Relaxed structures from a DFT study of an O vacancy near the interface of SiO2 on 4H-SiC(11-20)

They can include metastable forms and reference structures, such as a clean host or a free molecule. Learned potentials proposed many of the starting structures, and made any amorphous part.

A periodic cell (C160H8O113Si212), relaxed in HSE06:
493
Lattice="10.6618 10.0772 0 -10.6618 10.0772 0 0.455 0.5969 26.1351" pbc="T T T"
C -2.558 12.194 0.543
C 8.103 12.192 0.545
C -4.256 9.526 0.607
C 6.415 9.518 0.615
Si -7.871 10.225 0.626
Si 2.805 10.217 0.618
C 2.831 12.146 0.586
C -7.837 12.152 0.596
Si 4.572 5.189 0.748
C -6.114 7.075 0.67
C 4.552 7.073 0.668
C -0.612 7.221 0.75
Si -4.323 7.625 0.671
Si 6.343 7.617 0.669
C -9.595 9.506 0.748
Si -2.55 10.289 0.725
Si 8.116 10.286 0.73
Si 4.572 15.264 0.737
Si 1.024 2.636 0.791
C 0.933 4.53 0.799
C -4.327 4.596 0.839
Si -0.741 5.353 0.807
C 1.081 9.509 0.752
Si 1.028 12.707 0.773
Si -4.331 12.801 0.787
Si 6.33 12.803 0.785
C 0.935 14.603 0.794
C -4.328 14.669 0.842
Si -0.741 15.421 0.812
C -0.615 17.288 0.763
Si 1.176 7.666 0.897
Si 1.171 17.741 0.899
Si 0.123 0.166 2.229
Si -1.642 2.727 2.152
C -3.392 7.11 2.228
C 7.27 7.104 2.229
Si -1.616 7.771 2.241
C -6.995 9.614 2.199
C 3.674 9.613 2.197
C -1.65 9.658 2.236
C 9.012 9.655 2.241
Si -5.219 10.224 2.164
Si 0.127 10.244 2.227
Si 5.449 10.221 2.166
Si -6.965 12.741 2.196
Si 3.697 12.738 2.189
Si -1.64 12.802 2.15
Si -1.616 17.844 2.249
C 0.118 2.051 2.276
C 3.684 4.548 2.259
C -1.636 4.619 2.285
Si -3.412 5.225 2.323
Si 1.912 5.16 2.304
Si -6.946 7.71 2.257
Si 3.72 7.71 2.255
C -5.202 12.11 2.27
C 0.121 12.128 2.265
C 5.461 12.11 2.267
C 3.683 14.623 2.251
C -1.635 14.691 2.289
Si 1.911 15.235 2.3
Si -3.411 15.298 2.327
C 1.985 7.03 2.38
C 1.982 17.105 2.381
C -4.308 9.614 3.726
C 6.356 9.613 3.73
Si 2.8 10.241 3.75
C -7.87 12.133 3.747
C 2.793 12.132 3.743
C -2.529 12.162 3.728
C 8.132 12.163 3.729
Si 1.012 2.677 3.805
C -4.314 4.57 3.823
C 1.016 4.559 3.829
Si -0.751 5.212 3.817
Si 4.578 5.197 3.794
C -6.05 7.096 3.78
C -0.745 7.113 3.788
C 4.613 7.097 3.78
Si -4.283 7.73 3.77
Si 1.037 7.717 3.829
Si 6.38 7.729 3.772
C -9.636 9.606 3.767
C 1.027 9.606 3.766
Si -7.864 10.241 3.753
Si -2.536 10.27 3.765
Si 8.126 10.27 3.768
Si -4.311 12.756 3.791
Si 1.013 12.753 3.798
Si 6.35 12.756 3.79
C -4.313 14.646 3.826
C 1.017 14.634 3.827
Si -0.75 15.287 3.82
Si 4.577 15.273 3.789
C -0.746 17.189 3.795
Si 1.036 17.793 3.831
Si 0.132 0.165 5.311
C 0.127 2.055 5.332
Si -1.646 2.691 5.298
C -1.644 4.578 5.338
C 3.688 4.571 5.325
Si -3.419 5.206 5.342
Si 1.915 5.201 5.346
C -3.407 7.102 5.312
C 7.255 7.102 5.316
Si -6.962 7.721 5.311
Si -1.637 7.732 5.319
Si 3.701 7.721 5.312
C -6.974 9.61 5.293
C -1.648 9.623 5.302
C 3.689 9.61 5.293
C 9.013 9.623 5.305
Si -5.199 10.242 5.286
Si 0.133 10.242 5.31
Si 5.463 10.242 5.288
C -5.199 12.134 5.321
C 0.128 12.133 5.328
C 5.463 12.134 5.32
Si -6.977 12.758 5.296
Si -1.645 12.768 5.297
Si 3.684 12.757 5.294
C 3.688 14.647 5.322
C -1.643 14.654 5.34
Si -3.418 15.283 5.345
Si 1.914 15.277 5.344
Si -1.637 17.809 5.324
C 1.925 7.096 5.352
C 1.924 17.173 5.353
C -6.075 7.098 6.842
C 4.588 7.099 6.844
Si -4.301 7.726 6.844
Si 6.361 7.726 6.849
C -4.31 9.614 6.831
C 1.022 9.614 6.85
C 6.352 9.614 6.835
Si -7.864 10.242 6.837
Si -2.534 10.248 6.841
Si 2.799 10.242 6.837
Si 8.127 10.248 6.844
C -7.867 12.137 6.834
C -2.535 12.142 6.839
C 2.795 12.136 6.834
C 8.125 12.142 6.84
Si 1.018 2.684 6.866
C -4.308 4.573 6.869
C 1.024 4.572 6.875
Si -0.75 5.208 6.864
Si 4.581 5.204 6.858
C -0.745 7.104 6.854
Si 1.031 7.725 6.871
C -9.641 9.614 6.851
Si -4.312 12.762 6.858
Si 1.018 12.761 6.864
Si 6.349 12.761 6.858
C 1.024 14.649 6.875
C -4.307 14.651 6.872
Si -0.75 15.285 6.867
Si 4.58 15.28 6.856
C -0.746 17.181 6.859
Si 1.03 17.802 6.872
C 0.126 2.063 8.405
Si -1.649 2.688 8.385
C -1.64 4.576 8.392
C 3.692 4.573 8.39
Si -3.415 5.207 8.396
Si 1.918 5.206 8.404
C -3.409 7.102 8.378
C 1.923 7.101 8.399
C 7.253 7.103 8.386
Si -6.965 7.722 8.375
Si -1.635 7.728 8.386
Si 3.698 7.723 8.377
C -6.976 9.611 8.374
C -1.646 9.617 8.378
C 3.686 9.611 8.377
C 9.014 9.617 8.382
Si -5.201 10.245 8.375
Si 0.13 10.247 8.389
Si 5.461 10.244 8.38
C -5.202 12.139 8.394
C 0.127 12.141 8.405
C 5.459 12.138 8.395
Si -6.98 12.761 8.374
Si -1.648 12.766 8.385
Si 3.682 12.76 8.375
C 3.691 14.649 8.39
C -1.639 14.654 8.395
Si -3.413 15.285 8.4
Si 1.917 15.282 8.405
C 1.922 17.178 8.4
Si -1.635 17.806 8.391
Si 0.129 20.325 8.39
Si 1.014 2.688 9.947
C -4.301 4.574 9.932
C 1.03 4.576 9.94
Si -0.744 5.208 9.919
Si 4.587 5.204 9.923
C -6.068 7.096 9.896
C -0.736 7.103 9.916
C 4.595 7.097 9.9
Si -4.294 7.726 9.91
Si 1.035 7.729 9.93
Si 6.368 7.727 9.921
C -9.648 9.62 9.929
C -4.314 9.617 9.913
C 1.015 9.621 9.929
C 6.347 9.616 9.922
Si -7.87 10.241 9.912
Si -2.538 10.247 9.914
Si 2.793 10.241 9.917
Si 8.123 10.246 9.919
C -7.874 12.134 9.899
C -2.541 12.142 9.922
C 2.788 12.133 9.902
C 8.119 12.141 9.922
Si -4.316 12.764 9.937
Si 1.015 12.765 9.949
Si 6.344 12.762 9.938
C -4.299 14.653 9.935
C 1.031 14.653 9.942
Si -0.743 15.286 9.923
Si 4.586 15.279 9.923
C -0.738 17.181 9.923
Si 1.033 17.806 9.932
C -1.627 4.578 11.449
C -3.378 7.104 11.435
Si -6.955 7.712 11.423
Si 3.708 7.713 11.429
C -6.982 9.602 11.447
C -1.653 9.623 11.447
Si -5.219 10.252 11.448
Si -6.993 12.757 11.427
Si 3.67 12.755 11.433
C 0.11 2.079 11.505
Si -1.659 2.69 11.458
C 3.698 4.562 11.451
Si -3.403 5.206 11.46
Si 1.932 5.21 11.471
C 1.934 7.104 11.457
C 7.282 7.106 11.453
Si -1.608 7.736 11.451
C 3.68 9.602 11.456
C 9.007 9.622 11.453
Si 5.444 10.249 11.461
Si 0.123 10.258 11.469
C -5.216 12.145 11.478
C 5.446 12.142 11.481
C 0.112 12.158 11.508
Si -1.658 12.769 11.46
C 3.698 14.638 11.456
C -1.626 14.656 11.454
Si -3.402 15.286 11.466
Si 1.932 15.286 11.475
C 1.931 17.18 11.458
Si -1.61 17.812 11.461
Si 0.121 20.335 11.47
C -6.007 7.035 12.89
C 4.653 7.037 12.9
Si -4.275 7.742 12.943
C -7.929 12.11 12.9
C 2.737 12.11 12.911
C -4.281 4.568 13.012
C 1.081 4.622 13.038
Si -0.709 5.232 12.958
Si 4.6 5.16 12.991
C -0.704 7.114 12.991
Si 1.077 7.745 13.005
Si 6.386 7.74 12.972
C -4.356 9.633 12.979
C 1.002 9.621 13.002
C 6.306 9.63 12.998
Si -7.895 10.232 12.979
Si -2.577 10.229 12.977
Si 2.769 10.23 12.991
Si 8.085 10.227 12.986
C -2.578 12.126 12.99
C 8.085 12.124 12.991
Si -4.332 12.767 13.034
Si 6.331 12.761 13.038
C -4.281 14.65 13.016
C 1.083 14.699 13.045
Si 4.601 15.235 12.996
Si -0.709 15.31 12.966
C -0.707 17.192 13.004
Si 1.076 17.822 13.009
C 1.001 19.697 13.002
Si 1.017 2.724 13.051
Si 1.019 12.801 13.057
Si -1.68 2.734 14.433
Si -6.796 7.686 14.386
Si 3.86 7.681 14.399
Si -7.095 12.674 14.42
Si 3.573 12.671 14.431
Si -1.682 12.811 14.436
C -1.622 4.614 14.465
Si -3.372 5.304 14.483
C -3.396 7.164 14.487
C 2.075 7.21 14.527
C 7.258 7.165 14.532
Si -1.638 7.705 14.511
C -6.942 9.528 14.474
C 3.716 9.523 14.494
C -1.673 9.56 14.454
C 8.99 9.56 14.465
Si 0.035 10.221 14.5
Si 10.7 10.219 14.503
C -1.623 14.691 14.473
Si -3.374 15.382 14.496
C 2.084 17.287 14.525
Si -1.642 17.782 14.53
C 0.065 2.041 14.58
C 3.721 4.499 14.557
Si 1.993 5.33 14.58
Si -5.214 10.226 14.569
Si 5.45 10.213 14.597
C -5.308 12.124 14.561
C 0.062 12.119 14.584
C 5.361 12.116 14.572
C 3.729 14.575 14.576
Si 1.998 15.407 14.589
H -2.166 9.935 15.359
H 8.496 9.939 15.367
H -7.792 12.17 15.618
H 2.877 12.166 15.63
O -5.896 7.273 15.721
O 4.748 7.258 15.737
O -4.224 5.012 15.843
O 0.965 5.065 15.809
O -0.958 6.93 15.833
O -7.599 9.487 15.78
O -4.457 9.469 15.819
O 0.559 9.47 15.85
O 3.053 9.473 15.798
O 0.967 15.143 15.816
Si -0.64 5.324 15.895
O 6.192 9.451 15.859
O -5.209 12.781 15.857
O 5.473 12.777 15.863
O -4.231 15.079 15.851
Si -0.639 15.398 15.903
O -0.956 17.004 15.85
O 0.568 19.542 15.851
O 0.348 2.448 15.961
Si -4.36 7.824 15.958
Si 6.277 7.805 16.031
Si 1.776 8.408 15.958
O -2.198 12.422 15.961
O 8.47 12.426 15.96
O 0.342 12.52 15.968
Si -5.687 14.375 15.955
Si 4.993 14.367 15.973
Si 1.795 18.492 15.95
Si -0.954 2.826 16.922
Si -0.962 12.895 16.928
O -1.05 4.442 17.2
O -1.052 14.512 17.206
O 1.697 17.708 17.348
O 4.305 4.684 17.355
O -3.709 7.489 17.409
O 1.627 7.621 17.352
O 4.361 14.711 17.402
O 6.832 7.453 17.529
O -0.92 2.099 18.325
O -0.942 12.17 18.334
Si 4.363 4.27 18.9
Si -3.496 8.108 18.904
Si 1.696 17.95 18.942
Si 1.666 7.814 18.952
O -2.081 8.9 18.972
Si 4.527 14.443 18.974
Si 7.077 7.919 19.105
O 8.554 8.617 19.144
O -4.816 9.004 19.139
O -7.111 12.987 19.077
O 3.225 8.112 19.237
O -7.434 8.242 19.268
O 0.575 8.942 19.348
O 3.942 13.006 19.319
O -4.769 14.154 19.323
O 0.552 19.046 19.267
O 5.817 8.919 19.37
O 6.079 14.484 19.381
O 3.795 10.53 19.533
O -6.699 10.592 19.701
O 3.687 5.373 19.841
O 1.341 6.493 19.842
O 3.722 15.539 19.816
O 1.379 16.642 19.85
Si -1.383 2.117 19.867
Si -6.23 9.093 19.896
Si 4.311 9.076 19.917
Si -1.333 12.244 19.896
Si -0.87 9.251 20.006
O 7.743 12.613 20.037
Si -0.858 19.257 20.024
O -3.434 7.072 20.132
O -2.869 12.635 20.11
Si -7.388 11.906 20.222
Si 3.314 11.865 20.233
O 1.716 12.06 20.266
O 1.675 1.791 20.407
O 9.495 10.706 20.373
O -1.017 10.784 20.457
Si 6.862 13.815 20.627
Si -3.799 13.858 20.572
O -0.468 13.321 20.726
O -0.51 3.122 20.771
Si 2.408 5.689 20.772
Si 2.458 15.847 20.768
O -2.992 15.212 20.874
Si -3.564 16.694 21.188
Si 0.972 2.906 21.346
O 1.722 4.339 21.317
O -2.923 4.878 21.34
Si 1.015 13.088 21.296
O 1.785 14.506 21.34
O -0.968 8.464 21.402
O -6.059 8.677 21.444
O 4.273 8.81 21.51
O -0.734 18.601 21.485
Si -3.48 6.366 21.584
O -6.812 12.232 21.688
O 5.833 13.311 21.74
O 5.597 6.584 21.838
O 3.744 11.866 21.786
O -4.594 13.493 21.915
O 2.968 6.56 22.025
O 3.021 16.715 22.017
O -5.003 6.381 22.146
Si 4.308 7.426 22.346
Si -6.249 7.383 22.392
O -2.63 17.229 22.415
O -2.559 7.026 22.73
Si 5.015 12.293 22.665
Si -5.562 12.456 22.665
O 1.015 2.3 22.85
Si -1.699 8.386 22.83
O 1.034 12.435 22.784
Si -1.667 18.467 22.79
O 5.915 11.017 23.011
O -4.769 11.096 22.982
O 8.027 9.627 23.143
O -2.715 9.594 23.153
O 4.402 7.81 23.914
O -6.256 7.88 23.924
Si -3.496 10.773 23.931
Si 7.207 10.759 23.946
O -0.55 8.301 23.973
O -2.572 12.106 23.968
O 8.086 12.12 23.965
O 4.534 12.997 24.025
O -0.626 18.27 24.024
O -0.617 3.787 24.089
O -6.103 13.053 24.05
O -0.618 13.855 24.072
Si 0.857 3.145 24.208
Si 0.867 13.231 24.175
O 2.22 4.031 24.376
O 2.229 14.117 24.366
O -3.067 4.566 24.466
O -3.059 14.643 24.458
Si -2.013 3.316 24.783
Si -2.009 13.386 24.778
Si 3.638 3.683 25.148
Si 3.647 13.745 25.131
Si -6.706 8.34 25.393
Si 3.961 8.319 25.378
Si -0.363 8.979 25.419
O -4.194 10.485 25.392
O 6.488 10.474 25.399
Si -0.385 19.025 25.426
Si -2.894 5.793 25.535
O -3.217 7.41 25.484
O 7.443 7.398 25.473
O 0.967 9.947 25.546
O -6.798 9.976 25.494
O 3.873 9.958 25.484
O -1.513 10.111 25.548
O 9.146 10.104 25.549
Si -2.894 15.858 25.541
O 0.948 20.002 25.541
O 4.306 5.106 25.571
O 0.773 12.53 25.636
O 4.328 15.165 25.552
O 0.761 2.45 25.667
O -1.287 5.646 25.712
O 2.47 7.73 25.715
O -1.288 15.71 25.718
O 2.471 17.809 25.72
H -4.646 12.968 25.754
H 6.015 12.967 25.751
H 1.913 5.526 26.064
H 1.911 15.604 26.059
